Relaxed structures from a DFT study of AlMe3 adsorbed on Ru(0001), with a quarter layer of O in hcp hollows (2×2)

They can include metastable forms and reference structures, such as a clean host or a free molecule. Learned potentials proposed many of the starting structures, and made any amorphous part.

A slab (AlC3H9O4Ru64), relaxed in r2SCAN+rVV10 with the first 32 atoms held:
81
Lattice="10.788 0 0 -5.394 9.3427 0 0 0 28" pbc="T T F"
Ru 0 1.557 5
Ru 2.697 1.557 5
Ru 5.394 1.557 5
Ru 8.091 1.557 5
Ru -1.349 3.893 5
Ru 1.349 3.893 5
Ru 4.045 3.893 5
Ru 6.743 3.893 5
Ru -2.697 6.229 5
Ru 0 6.229 5
Ru 2.697 6.229 5
Ru 5.394 6.229 5
Ru -4.045 8.564 5
Ru -1.349 8.564 5
Ru 1.349 8.564 5
Ru 4.045 8.564 5
Ru 1.349 0.779 7.126
Ru 4.045 0.779 7.126
Ru 6.743 0.779 7.126
Ru 9.44 0.779 7.126
Ru 0 3.114 7.126
Ru 2.697 3.114 7.126
Ru 5.394 3.114 7.126
Ru 8.091 3.114 7.126
Ru -1.349 5.45 7.126
Ru 1.349 5.45 7.126
Ru 4.045 5.45 7.126
Ru 6.743 5.45 7.126
Ru -2.697 7.786 7.126
Ru 0 7.786 7.126
Ru 2.697 7.786 7.126
Ru 5.394 7.786 7.126
Ru 0.008 1.556 9.215
Ru 5.4 1.558 9.213
Ru -2.699 6.227 9.222
Ru 2.71 6.226 9.226
Ru -1.377 8.562 9.232
Ru 2.707 1.542 9.271
Ru 8.1 1.537 9.259
Ru -1.323 3.906 9.269
Ru 1.344 3.894 9.269
Ru 4.072 3.881 9.288
Ru 6.714 3.898 9.257
Ru 0.004 6.201 9.265
Ru 5.396 6.203 9.251
Ru -4.018 8.581 9.265
Ru 1.384 8.57 9.252
Ru 4.02 8.583 9.259
Ru -0.004 7.8 11.246
Ru 3.986 0.701 11.311
Ru 6.83 0.731 11.341
Ru 8.087 3.112 11.261
Ru -0.015 3.205 11.347
Ru 1.266 5.423 11.339
Ru 4.116 5.451 11.333
Ru 6.691 5.451 11.318
Ru 5.394 7.802 11.253
Ru 1.424 0.728 11.362
Ru 9.357 0.744 11.355
Ru 2.689 3.119 11.422
Ru -1.263 5.402 11.355
Ru -2.699 7.882 11.355
Ru 2.692 7.9 11.356
Ru 5.419 3.248 11.529
O -0.006 1.548 12.486
O -2.68 6.238 12.491
O 2.704 6.268 12.477
O 5.414 1.4 12.618
Al 3.976 2.194 13.497
H 1.644 4.354 13.507
C 2.249 3.456 13.64
C 5.542 3.971 13.626
H 6.605 4.192 13.761
H 4.978 4.877 13.855
H 1.6 2.697 14.082
H 2.952 3.801 14.422
H 5.378 3.273 14.479
H 2.906 0.611 15.175
C 3.808 1.23 15.183
H 4.659 0.562 15.336
H 3.734 1.888 16.054

A slab (AlC3H9O4Ru64), relaxed in r2SCAN+rVV10 with the first 32 atoms held:
81
Lattice="10.788 0 0 -5.394 9.3427 0 0 0 28" pbc="T T F"
Ru 0 1.557 5
Ru 2.697 1.557 5
Ru 5.394 1.557 5
Ru 8.091 1.557 5
Ru -1.349 3.893 5
Ru 1.349 3.893 5
Ru 4.045 3.893 5
Ru 6.743 3.893 5
Ru -2.697 6.229 5
Ru 0 6.229 5
Ru 2.697 6.229 5
Ru 5.394 6.229 5
Ru -4.045 8.564 5
Ru -1.349 8.564 5
Ru 1.349 8.564 5
Ru 4.045 8.564 5
Ru 1.349 0.779 7.126
Ru 4.045 0.779 7.126
Ru 6.743 0.779 7.126
Ru 9.44 0.779 7.126
Ru 0 3.114 7.126
Ru 2.697 3.114 7.126
Ru 5.394 3.114 7.126
Ru 8.091 3.114 7.126
Ru -1.349 5.45 7.126
Ru 1.349 5.45 7.126
Ru 4.045 5.45 7.126
Ru 6.743 5.45 7.126
Ru -2.697 7.786 7.126
Ru 0 7.786 7.126
Ru 2.697 7.786 7.126
Ru 5.394 7.786 7.126
Ru 0.006 1.556 9.222
Ru 5.4 1.554 9.212
Ru -2.688 6.224 9.215
Ru 2.702 6.224 9.215
Ru 2.709 1.534 9.261
Ru 8.087 1.534 9.261
Ru -1.321 3.903 9.267
Ru 1.325 3.907 9.264
Ru 4.069 3.903 9.276
Ru 6.723 3.904 9.273
Ru 0.005 6.198 9.277
Ru 5.397 6.21 9.267
Ru -4.023 8.568 9.254
Ru -1.367 8.579 9.27
Ru 1.372 8.575 9.275
Ru 4.028 8.57 9.252
Ru 1.435 0.742 11.331
Ru 9.364 0.747 11.326
Ru 2.687 3.109 11.266
Ru 8.102 3.11 11.267
Ru -0.001 7.784 11.274
Ru 5.396 7.809 11.314
Ru 3.965 0.735 11.36
Ru 6.831 0.73 11.361
Ru 0 3.189 11.369
Ru 5.394 3.204 11.363
Ru -1.261 5.395 11.367
Ru 1.27 5.4 11.366
Ru 4.126 5.396 11.36
Ru 6.671 5.401 11.356
Ru -2.689 7.877 11.352
Ru 2.69 7.875 11.353
O 5.4 1.541 12.481
O -2.682 6.234 12.482
O 2.694 6.231 12.483
O 0.007 1.512 12.676
C 5.393 7.898 13.464
H -4.473 8.383 13.823
H 4.475 8.392 13.819
H 5.387 6.911 13.933
Al 0.003 1.034 14.394
H 2.56 0.861 14.57
H 8.233 0.877 14.564
C 1.75 1.196 15.225
C 9.044 1.205 15.222
H 1.953 2.244 15.469
H 8.847 2.254 15.468
H 1.821 0.632 16.159
H 8.967 0.638 16.153

A slab (AlC3H9O4Ru64), relaxed in r2SCAN+rVV10 with the first 32 atoms held:
81
Lattice="10.788 0 0 -5.394 9.3427 0 0 0 28" pbc="T T F"
Ru 0 1.557 5
Ru 2.697 1.557 5
Ru 5.394 1.557 5
Ru 8.091 1.557 5
Ru -1.349 3.893 5
Ru 1.349 3.893 5
Ru 4.045 3.893 5
Ru 6.743 3.893 5
Ru -2.697 6.229 5
Ru 0 6.229 5
Ru 2.697 6.229 5
Ru 5.394 6.229 5
Ru -4.045 8.564 5
Ru -1.349 8.564 5
Ru 1.349 8.564 5
Ru 4.045 8.564 5
Ru 1.349 0.779 7.126
Ru 4.045 0.779 7.126
Ru 6.743 0.779 7.126
Ru 9.44 0.779 7.126
Ru 0 3.114 7.126
Ru 2.697 3.114 7.126
Ru 5.394 3.114 7.126
Ru 8.091 3.114 7.126
Ru -1.349 5.45 7.126
Ru 1.349 5.45 7.126
Ru 4.045 5.45 7.126
Ru 6.743 5.45 7.126
Ru -2.697 7.786 7.126
Ru 0 7.786 7.126
Ru 2.697 7.786 7.126
Ru 5.394 7.786 7.126
Ru 0 1.547 9.226
Ru 5.404 1.549 9.216
Ru 4.061 3.917 9.235
Ru -2.688 6.22 9.215
Ru 2.708 6.233 9.223
Ru 4.025 8.579 9.249
Ru 2.694 1.526 9.254
Ru 8.076 1.538 9.286
Ru -1.341 3.898 9.272
Ru 1.327 3.905 9.263
Ru 6.729 3.895 9.267
Ru 0.006 6.2 9.272
Ru 5.404 6.195 9.264
Ru -4.012 8.575 9.261
Ru -1.365 8.572 9.256
Ru 1.372 8.585 9.26
Ru 2.713 3.111 11.247
Ru 3.967 0.731 11.342
Ru 9.412 0.722 11.332
Ru 0.019 3.199 11.339
Ru 5.361 3.202 11.308
Ru 0.001 7.791 11.26
Ru 2.724 7.831 11.318
Ru 5.41 7.777 11.253
Ru 1.455 0.721 11.356
Ru 8.1 3.116 11.422
Ru -1.252 5.413 11.352
Ru 1.272 5.404 11.356
Ru 4.137 5.4 11.356
Ru 6.668 5.413 11.36
Ru -2.687 7.874 11.353
Ru 6.851 0.687 11.534
O 0.041 1.532 12.48
O -2.688 6.238 12.485
O 2.708 6.213 12.493
O 5.253 1.624 12.623
Al 6.665 2.454 13.504
H -1.091 3.416 13.506
C 7.41 0.222 13.638
C 8.618 3.33 13.638
H 1.669 8.536 13.767
H 8.478 0.248 13.865
H 8.277 4.268 14.083
H 8.573 2.546 14.417
H 6.893 0.71 14.496
C 5.916 3.092 15.186
H 5.802 4.18 15.162
H 4.924 2.666 15.357
H 6.538 2.857 16.055

A slab (AlC3H9O4Ru64), relaxed in r2SCAN+rVV10 with the first 32 atoms held:
81
Lattice="10.788 0 0 -5.394 9.3427 0 0 0 28" pbc="T T F"
Ru 0 1.557 5
Ru 2.697 1.557 5
Ru 5.394 1.557 5
Ru 8.091 1.557 5
Ru -1.349 3.893 5
Ru 1.349 3.893 5
Ru 4.045 3.893 5
Ru 6.743 3.893 5
Ru -2.697 6.229 5
Ru 0 6.229 5
Ru 2.697 6.229 5
Ru 5.394 6.229 5
Ru -4.045 8.564 5
Ru -1.349 8.564 5
Ru 1.349 8.564 5
Ru 4.045 8.564 5
Ru 1.349 0.779 7.126
Ru 4.045 0.779 7.126
Ru 6.743 0.779 7.126
Ru 9.44 0.779 7.126
Ru 0 3.114 7.126
Ru 2.697 3.114 7.126
Ru 5.394 3.114 7.126
Ru 8.091 3.114 7.126
Ru -1.349 5.45 7.126
Ru 1.349 5.45 7.126
Ru 4.045 5.45 7.126
Ru 6.743 5.45 7.126
Ru -2.697 7.786 7.126
Ru 0 7.786 7.126
Ru 2.697 7.786 7.126
Ru 5.394 7.786 7.126
Ru 0.008 1.552 9.218
Ru 5.399 1.554 9.216
Ru -2.691 6.226 9.215
Ru 2.706 6.224 9.213
Ru 2.7 1.527 9.269
Ru 8.092 1.532 9.265
Ru -1.326 3.906 9.268
Ru 1.331 3.91 9.259
Ru 4.074 3.903 9.278
Ru 6.722 3.903 9.28
Ru 0.006 6.201 9.272
Ru 5.4 6.2 9.278
Ru -4.018 8.576 9.27
Ru -1.375 8.579 9.271
Ru 1.376 8.573 9.272
Ru 4.022 8.572 9.261
Ru 9.365 0.72 11.33
Ru 2.69 3.11 11.269
Ru 8.104 3.11 11.31
Ru 0.02 3.209 11.327
Ru -0.002 7.787 11.268
Ru 5.394 7.794 11.27
Ru 1.429 0.731 11.37
Ru 3.961 0.735 11.364
Ru 6.821 0.718 11.352
Ru 5.388 3.202 11.364
Ru -1.256 5.415 11.354
Ru 1.273 5.406 11.359
Ru 4.131 5.401 11.366
Ru 6.665 5.411 11.363
Ru -2.701 7.88 11.364
Ru 2.698 7.876 11.359
O 5.398 1.541 12.48
O -2.68 6.232 12.482
O 2.698 6.23 12.483
O -0.026 1.573 12.58
H -1.912 3.452 13.13
H 7.806 1.977 13.591
C 8.485 2.764 13.936
Al -0.523 1.877 14.402
H 0.801 4.103 14.495
H 7.937 3.418 14.617
H 3.961 8.809 14.555
H 1.878 2.725 14.732
H -5.107 8.848 14.949
C 0.886 3.124 14.983
C 10.126 0.039 15.085
H 0.887 3.308 16.062
H 4.49 9.327 16.15

A slab (AlC3H9O4Ru64), relaxed in r2SCAN+rVV10 with the first 32 atoms held:
81
Lattice="10.788 0 0 -5.394 9.3427 0 0 0 28" pbc="T T F"
Ru 0 1.557 5
Ru 2.697 1.557 5
Ru 5.394 1.557 5
Ru 8.091 1.557 5
Ru -1.349 3.893 5
Ru 1.349 3.893 5
Ru 4.045 3.893 5
Ru 6.743 3.893 5
Ru -2.697 6.229 5
Ru 0 6.229 5
Ru 2.697 6.229 5
Ru 5.394 6.229 5
Ru -4.045 8.564 5
Ru -1.349 8.564 5
Ru 1.349 8.564 5
Ru 4.045 8.564 5
Ru 1.349 0.779 7.126
Ru 4.045 0.779 7.126
Ru 6.743 0.779 7.126
Ru 9.44 0.779 7.126
Ru 0 3.114 7.126
Ru 2.697 3.114 7.126
Ru 5.394 3.114 7.126
Ru 8.091 3.114 7.126
Ru -1.349 5.45 7.126
Ru 1.349 5.45 7.126
Ru 4.045 5.45 7.126
Ru 6.743 5.45 7.126
Ru -2.697 7.786 7.126
Ru 0 7.786 7.126
Ru 2.697 7.786 7.126
Ru 5.394 7.786 7.126
Ru 0.005 1.552 9.215
Ru 5.403 1.552 9.215
Ru -2.691 6.225 9.212
Ru 2.703 6.228 9.222
Ru 2.7 1.539 9.268
Ru 8.096 1.526 9.277
Ru -1.325 3.904 9.275
Ru 1.331 3.898 9.252
Ru 4.068 3.897 9.254
Ru 6.724 3.907 9.27
Ru -0.004 6.205 9.261
Ru 5.406 6.205 9.26
Ru -4.022 8.574 9.276
Ru -1.368 8.575 9.273
Ru 1.376 8.575 9.267
Ru 4.022 8.578 9.264
Ru 2.698 3.138 11.313
Ru 8.09 3.112 11.274
Ru 1.273 5.418 11.326
Ru 4.132 5.413 11.331
Ru 0.011 7.781 11.267
Ru 5.384 7.78 11.266
Ru 1.429 0.725 11.36
Ru 3.974 0.73 11.356
Ru 6.83 0.724 11.367
Ru 9.361 0.729 11.367
Ru -0.007 3.204 11.353
Ru 5.402 3.205 11.352
Ru -1.26 5.401 11.361
Ru 6.662 5.407 11.36
Ru -2.697 7.876 11.363
Ru 2.697 7.86 11.369
O -0.003 1.56 12.483
O 5.41 1.562 12.482
O -2.691 6.212 12.481
O 2.704 6.183 12.676
C 2.696 3.227 13.463
H 1.778 3.723 13.82
H 3.618 3.71 13.822
H 2.687 2.239 13.932
Al 2.696 5.703 14.394
H 0.137 5.549 14.557
H 5.253 5.531 14.58
C 0.947 5.875 15.216
C 4.439 5.856 15.235
H 0.749 6.925 15.462
H 4.641 6.9 15.497
H 0.868 5.309 16.148
H 4.503 5.277 16.16

A slab (AlC3H9O4Ru64), relaxed in r2SCAN+rVV10 with the first 32 atoms held:
81
Lattice="10.788 0 0 -5.394 9.3427 0 0 0 28" pbc="T T F"
Ru 0 1.557 5
Ru 2.697 1.557 5
Ru 5.394 1.557 5
Ru 8.091 1.557 5
Ru -1.349 3.893 5
Ru 1.349 3.893 5
Ru 4.045 3.893 5
Ru 6.743 3.893 5
Ru -2.697 6.229 5
Ru 0 6.229 5
Ru 2.697 6.229 5
Ru 5.394 6.229 5
Ru -4.045 8.564 5
Ru -1.349 8.564 5
Ru 1.349 8.564 5
Ru 4.045 8.564 5
Ru 1.349 0.779 7.126
Ru 4.045 0.779 7.126
Ru 6.743 0.779 7.126
Ru 9.44 0.779 7.126
Ru 0 3.114 7.126
Ru 2.697 3.114 7.126
Ru 5.394 3.114 7.126
Ru 8.091 3.114 7.126
Ru -1.349 5.45 7.126
Ru 1.349 5.45 7.126
Ru 4.045 5.45 7.126
Ru 6.743 5.45 7.126
Ru -2.697 7.786 7.126
Ru 0 7.786 7.126
Ru 2.697 7.786 7.126
Ru 5.394 7.786 7.126
Ru 2.704 1.536 9.249
Ru 5.406 1.547 9.217
Ru 1.341 3.907 9.22
Ru -2.689 6.225 9.212
Ru 2.701 6.232 9.213
Ru -4.024 8.56 9.247
Ru 4.024 8.56 9.246
Ru 8.089 1.547 9.271
Ru 0.002 1.554 9.253
Ru -1.335 3.896 9.257
Ru 4.066 3.902 9.273
Ru 6.74 3.891 9.281
Ru 0.002 6.198 9.274
Ru 5.396 6.209 9.281
Ru -1.375 8.575 9.269
Ru 1.372 8.577 9.267
Ru 9.429 0.724 11.341
Ru 1.399 0.762 11.292
Ru 2.644 3.085 11.263
Ru 0.037 3.158 11.297
Ru 5.375 3.195 11.347
Ru -0.005 7.782 11.266
Ru 2.672 7.844 11.335
Ru 5.406 7.815 11.268
Ru 3.955 0.733 11.355
Ru 6.804 0.714 11.351
Ru 8.115 3.114 11.399
Ru -1.261 5.412 11.359
Ru 1.271 5.409 11.351
Ru 4.126 5.4 11.363
Ru 6.658 5.413 11.356
Ru -2.703 7.876 11.359
O 5.379 1.537 12.48
O -2.696 6.232 12.489
O 2.705 6.213 12.496
O 9.35 0.694 13.493
Al -1.125 2.469 13.477
H 6.636 3.32 13.536
C 7.719 3.279 13.649
H -5.105 8.944 13.924
H 8.024 4.229 14.097
H 4.132 8.067 14.066
C 4.63 9.028 14.231
H 7.807 2.479 14.41
C -0.134 3.082 15.046
H -0.003 4.167 15.033
H 0.865 2.637 15.07
H 4.593 9.272 15.296
H -0.646 2.816 15.976

A slab (AlC3H9O4Ru64), relaxed in rev-vdW-DF2 with the first 32 atoms held:
81
Lattice="10.8452 0 0 -5.4226 9.3922 0 0 0 28.1484" pbc="T T F"
Ru 0 1.565 5.027
Ru 2.711 1.565 5.027
Ru 5.423 1.565 5.027
Ru 8.134 1.565 5.027
Ru -1.356 3.914 5.027
Ru 1.356 3.914 5.027
Ru 4.066 3.914 5.027
Ru 6.779 3.914 5.027
Ru -2.711 6.262 5.027
Ru 0 6.262 5.027
Ru 2.711 6.262 5.027
Ru 5.423 6.262 5.027
Ru -4.066 8.609 5.027
Ru -1.356 8.609 5.027
Ru 1.356 8.609 5.027
Ru 4.066 8.609 5.027
Ru 1.356 0.783 7.164
Ru 4.066 0.783 7.164
Ru 6.779 0.783 7.164
Ru 9.49 0.783 7.164
Ru 0 3.131 7.164
Ru 2.711 3.131 7.164
Ru 5.423 3.131 7.164
Ru 8.134 3.131 7.164
Ru -1.356 5.479 7.164
Ru 1.356 5.479 7.164
Ru 4.066 5.479 7.164
Ru 6.779 5.479 7.164
Ru -2.711 7.827 7.164
Ru 0 7.827 7.164
Ru 2.711 7.827 7.164
Ru 5.423 7.827 7.164
Ru 2.704 1.546 9.314
Ru 8.139 1.538 9.315
Ru 0.006 1.556 9.266
Ru 5.442 1.581 9.253
Ru -1.332 3.919 9.314
Ru 1.344 3.911 9.318
Ru 4.079 3.929 9.316
Ru 6.767 3.935 9.306
Ru 0.004 6.232 9.303
Ru 5.427 6.231 9.309
Ru -2.71 6.255 9.27
Ru 2.719 6.259 9.27
Ru -4.046 8.627 9.321
Ru -1.376 8.606 9.274
Ru 1.38 8.628 9.303
Ru 4.043 8.627 9.323
Ru 4.054 0.737 11.331
Ru 8.122 3.133 11.324
Ru 0 7.84 11.307
Ru 1.426 0.73 11.429
Ru 9.412 0.749 11.426
Ru 6.821 0.763 11.439
Ru 2.729 3.119 11.419
Ru -0.011 3.211 11.411
Ru 5.428 3.17 11.386
Ru -1.259 5.429 11.408
Ru 1.262 5.444 11.391
Ru 4.148 5.45 11.448
Ru 5.425 7.819 11.368
Ru -2.694 7.913 11.393
Ru 2.686 7.941 11.409
Ru 6.714 5.443 11.47
O 2.631 6.303 12.533
O -0.007 1.563 12.572
O -2.609 6.292 12.554
O 5.358 1.615 12.788
C 5.446 6.348 13.18
H 2.242 4.024 13.309
H 5.442 7.485 13.344
Al 3.713 1.526 13.676
H 4.55 5.988 13.713
H 6.324 5.992 13.746
C 2.759 3.267 13.943
H 3.481 3.861 14.53
H 1.947 2.906 14.599
H -1.094 8.837 15.042
C 3.707 0.333 15.224
H -2.74 9.38 15.439
H 4.084 0.837 16.128

A slab (AlC3H9O4Ru64), relaxed in vdW-DF2 with the first 32 atoms held:
81
Lattice="11.1785 0 0 -5.5893 9.6809 0 0 0 29.0136" pbc="T T F"
Ru 0 1.613 5.181
Ru 2.795 1.613 5.181
Ru 5.589 1.613 5.181
Ru 8.384 1.613 5.181
Ru -1.398 4.034 5.181
Ru 1.398 4.034 5.181
Ru 4.191 4.034 5.181
Ru 6.987 4.034 5.181
Ru -2.795 6.455 5.181
Ru 0 6.455 5.181
Ru 2.795 6.455 5.181
Ru 5.589 6.455 5.181
Ru -4.191 8.874 5.181
Ru -1.398 8.874 5.181
Ru 1.398 8.874 5.181
Ru 4.191 8.874 5.181
Ru 1.398 0.807 7.384
Ru 4.191 0.807 7.384
Ru 6.987 0.807 7.384
Ru 9.782 0.807 7.384
Ru 0 3.227 7.384
Ru 2.795 3.227 7.384
Ru 5.589 3.227 7.384
Ru 8.384 3.227 7.384
Ru -1.398 5.647 7.384
Ru 1.398 5.647 7.384
Ru 4.191 5.647 7.384
Ru 6.987 5.647 7.384
Ru -2.795 8.068 7.384
Ru 0 8.068 7.384
Ru 2.795 8.068 7.384
Ru 5.589 8.068 7.384
Ru 0.004 1.612 9.545
Ru 5.595 1.613 9.534
Ru 2.796 1.592 9.583
Ru 8.385 1.59 9.599
Ru -1.364 4.047 9.613
Ru 1.371 4.05 9.606
Ru 4.228 4.027 9.586
Ru 6.933 4.036 9.619
Ru 0.004 6.42 9.602
Ru 5.591 6.423 9.593
Ru -2.795 6.45 9.563
Ru 2.807 6.454 9.551
Ru -4.16 8.892 9.6
Ru -1.431 8.883 9.584
Ru 1.436 8.882 9.591
Ru 4.158 8.898 9.604
Ru 4.12 0.769 11.723
Ru 2.825 3.222 11.664
Ru 8.384 3.219 11.668
Ru 4.268 5.62 11.74
Ru 0.001 8.079 11.652
Ru 5.586 8.085 11.659
Ru 1.491 0.766 11.768
Ru 7.067 0.758 11.767
Ru 9.682 0.767 11.779
Ru 0.009 3.335 11.783
Ru -1.29 5.593 11.776
Ru 1.314 5.598 11.774
Ru 6.917 5.635 11.76
Ru -2.787 8.194 11.776
Ru 2.791 8.188 11.782
Ru 5.607 3.371 12.01
O 0.007 1.603 12.898
O -2.763 6.489 12.89
O 2.803 6.467 12.895
O 5.565 1.472 13.151
C 6.088 4.122 14.046
H 6.501 5.124 14.177
H 6.79 3.397 14.463
Al 4.689 0.752 14.571
H 5.129 4.08 14.564
H 0.574 8.278 14.629
H 3.08 2.768 14.885
C -0.143 8.768 15.296
C 3.409 1.923 15.498
H -0.941 8.048 15.51
H 2.515 1.358 15.78
H 0.376 8.965 16.241
H 3.841 2.326 16.42

A slab (AlC3H9O4Ru64), relaxed in rev-vdW-DF2 with the first 32 atoms held:
81
Lattice="10.8452 0 0 -5.4226 9.3922 0 0 0 28.1484" pbc="T T F"
Ru 0 1.565 5.027
Ru 2.711 1.565 5.027
Ru 5.423 1.565 5.027
Ru 8.134 1.565 5.027
Ru -1.356 3.914 5.027
Ru 1.356 3.914 5.027
Ru 4.066 3.914 5.027
Ru 6.779 3.914 5.027
Ru -2.711 6.262 5.027
Ru 0 6.262 5.027
Ru 2.711 6.262 5.027
Ru 5.423 6.262 5.027
Ru -4.066 8.609 5.027
Ru -1.356 8.609 5.027
Ru 1.356 8.609 5.027
Ru 4.066 8.609 5.027
Ru 1.356 0.783 7.164
Ru 4.066 0.783 7.164
Ru 6.779 0.783 7.164
Ru 9.49 0.783 7.164
Ru 0 3.131 7.164
Ru 2.711 3.131 7.164
Ru 5.423 3.131 7.164
Ru 8.134 3.131 7.164
Ru -1.356 5.479 7.164
Ru 1.356 5.479 7.164
Ru 4.066 5.479 7.164
Ru 6.779 5.479 7.164
Ru -2.711 7.827 7.164
Ru 0 7.827 7.164
Ru 2.711 7.827 7.164
Ru 5.423 7.827 7.164
Ru 8.144 1.538 9.306
Ru 0.005 1.558 9.273
Ru 2.697 1.551 9.281
Ru 5.434 1.567 9.255
Ru -1.329 3.921 9.31
Ru 1.337 3.931 9.304
Ru 4.096 3.922 9.309
Ru 6.757 3.919 9.306
Ru 5.428 6.229 9.322
Ru -2.705 6.263 9.271
Ru 0.002 6.252 9.319
Ru 2.722 6.259 9.261
Ru -4.028 8.608 9.308
Ru -1.375 8.605 9.311
Ru 1.378 8.613 9.318
Ru 4.04 8.618 9.317
Ru 4.015 0.801 11.337
Ru 2.72 3.124 11.312
Ru 8.127 3.124 11.318
Ru 6.853 0.743 11.403
Ru 9.396 0.745 11.409
Ru 1.424 0.77 11.415
Ru 0 3.235 11.407
Ru 5.414 3.173 11.435
Ru -1.272 5.417 11.402
Ru 1.295 5.424 11.4
Ru 4.155 5.416 11.416
Ru 6.709 5.403 11.413
Ru 5.432 7.827 11.36
Ru -0.016 7.85 11.42
Ru 2.724 7.907 11.408
Ru -2.75 7.905 11.526
O -0.047 1.606 12.54
O 2.738 6.252 12.546
O -2.681 6.13 12.572
O 5.472 1.484 12.767
C -4.153 8.388 13.212
H 0.535 6.933 13.293
H 5.609 7.982 13.29
Al 4.605 0.102 13.67
H -4.207 9.384 13.682
H -3.605 7.716 13.891
C 0.191 7.784 13.925
H 1.101 8.096 14.466
H -0.517 7.293 14.618
H 3.067 1.637 15.046
C 3.664 0.739 15.263
H -2.43 9.367 15.684
H 4.391 1.004 16.048

A slab (AlC3H9O4Ru64), relaxed in vdW-DF2 with the first 32 atoms held:
81
Lattice="11.1785 0 0 -5.5893 9.6809 0 0 0 29.0136" pbc="T T F"
Ru 0 1.613 5.181
Ru 2.795 1.613 5.181
Ru 5.589 1.613 5.181
Ru 8.384 1.613 5.181
Ru -1.398 4.034 5.181
Ru 1.398 4.034 5.181
Ru 4.191 4.034 5.181
Ru 6.987 4.034 5.181
Ru -2.795 6.455 5.181
Ru 0 6.455 5.181
Ru 2.795 6.455 5.181
Ru 5.589 6.455 5.181
Ru -4.191 8.874 5.181
Ru -1.398 8.874 5.181
Ru 1.398 8.874 5.181
Ru 4.191 8.874 5.181
Ru 1.398 0.807 7.384
Ru 4.191 0.807 7.384
Ru 6.987 0.807 7.384
Ru 9.782 0.807 7.384
Ru 0 3.227 7.384
Ru 2.795 3.227 7.384
Ru 5.589 3.227 7.384
Ru 8.384 3.227 7.384
Ru -1.398 5.647 7.384
Ru 1.398 5.647 7.384
Ru 4.191 5.647 7.384
Ru 6.987 5.647 7.384
Ru -2.795 8.068 7.384
Ru 0 8.068 7.384
Ru 2.795 8.068 7.384
Ru 5.589 8.068 7.384
Ru -2.788 6.458 9.546
Ru 2.802 6.452 9.543
Ru 0.004 1.61 9.552
Ru 2.803 1.583 9.579
Ru 5.59 1.612 9.551
Ru 8.393 1.576 9.595
Ru -1.366 4.04 9.6
Ru 4.224 4.05 9.595
Ru 6.957 4.044 9.586
Ru 1.37 4.054 9.594
Ru 0.006 6.428 9.602
Ru 5.594 6.421 9.615
Ru -4.139 8.869 9.611
Ru -1.424 8.875 9.574
Ru 1.429 8.883 9.598
Ru 4.161 8.884 9.614
Ru 2.803 3.225 11.65
Ru 1.484 0.808 11.748
Ru 4.115 0.772 11.738
Ru 8.37 3.216 11.653
Ru -0.034 8.086 11.66
Ru 5.6 8.071 11.694
Ru 7.069 0.746 11.772
Ru 9.669 0.759 11.774
Ru -0.004 3.349 11.768
Ru 5.579 3.312 11.779
Ru -1.297 5.587 11.762
Ru 1.31 5.601 11.773
Ru 4.286 5.583 11.775
Ru 6.9 5.558 11.762
Ru 2.78 8.17 11.781
Ru -2.849 8.183 11.929
O -0.026 1.628 12.878
O -2.773 6.314 12.907
O 2.813 6.458 12.896
O 5.621 1.606 13.144
H 6.048 8.196 13.839
C -4.09 8.596 13.798
H -4.126 9.609 14.194
H -3.501 7.95 14.45
Al 4.826 1.082 14.664
H 0.558 8.533 14.799
H 3.493 3.29 14.901
C 3.611 2.382 15.498
C -0.108 9.091 15.463
H 2.615 1.947 15.64
H -0.947 8.435 15.72
H 0.439 9.289 16.391
H 3.973 2.677 16.489

A slab (O4Ru64), relaxed in rev-vdW-DF2 with the first 32 atoms held:
68
Lattice="10.8452 0 0 -5.4226 9.3922 0 0 0 28.1484" pbc="T T F"
Ru 0 1.565 5.027
Ru 2.711 1.565 5.027
Ru 5.423 1.565 5.027
Ru 8.134 1.565 5.027
Ru -1.356 3.914 5.027
Ru 1.356 3.914 5.027
Ru 4.066 3.914 5.027
Ru 6.779 3.914 5.027
Ru -2.711 6.262 5.027
Ru 0 6.262 5.027
Ru 2.711 6.262 5.027
Ru 5.423 6.262 5.027
Ru -4.066 8.609 5.027
Ru -1.356 8.609 5.027
Ru 1.356 8.609 5.027
Ru 4.066 8.609 5.027
Ru 1.356 0.783 7.164
Ru 4.066 0.783 7.164
Ru 6.779 0.783 7.164
Ru 9.49 0.783 7.164
Ru 0 3.131 7.164
Ru 2.711 3.131 7.164
Ru 5.423 3.131 7.164
Ru 8.134 3.131 7.164
Ru -1.356 5.479 7.164
Ru 1.356 5.479 7.164
Ru 4.066 5.479 7.164
Ru 6.779 5.479 7.164
Ru -2.711 7.827 7.164
Ru 0 7.827 7.164
Ru 2.711 7.827 7.164
Ru 5.423 7.827 7.164
Ru 2.715 1.538 9.32
Ru 8.138 1.538 9.32
Ru 0.006 1.562 9.266
Ru 5.429 1.562 9.267
Ru -1.33 3.924 9.319
Ru 1.331 3.928 9.316
Ru 4.093 3.924 9.32
Ru 6.754 3.928 9.316
Ru 0.004 6.234 9.319
Ru 5.426 6.235 9.319
Ru -2.705 6.258 9.266
Ru 2.717 6.259 9.266
Ru -4.042 8.62 9.319
Ru -1.38 8.624 9.316
Ru 1.381 8.621 9.319
Ru 4.042 8.624 9.316
Ru 2.71 3.132 11.329
Ru 8.133 3.132 11.328
Ru -0.001 7.828 11.328
Ru 5.421 7.828 11.329
Ru 1.439 0.735 11.423
Ru 3.992 0.742 11.422
Ru 6.861 0.736 11.424
Ru 9.414 0.741 11.422
Ru -0.001 3.218 11.421
Ru 5.421 3.217 11.422
Ru -1.272 5.431 11.422
Ru 1.28 5.437 11.421
Ru 4.15 5.432 11.423
Ru 6.703 5.437 11.422
Ru -2.712 7.914 11.421
Ru 2.71 7.914 11.422
O 0.006 1.562 12.557
O 5.428 1.562 12.559
O -2.705 6.259 12.557
O 2.717 6.259 12.557
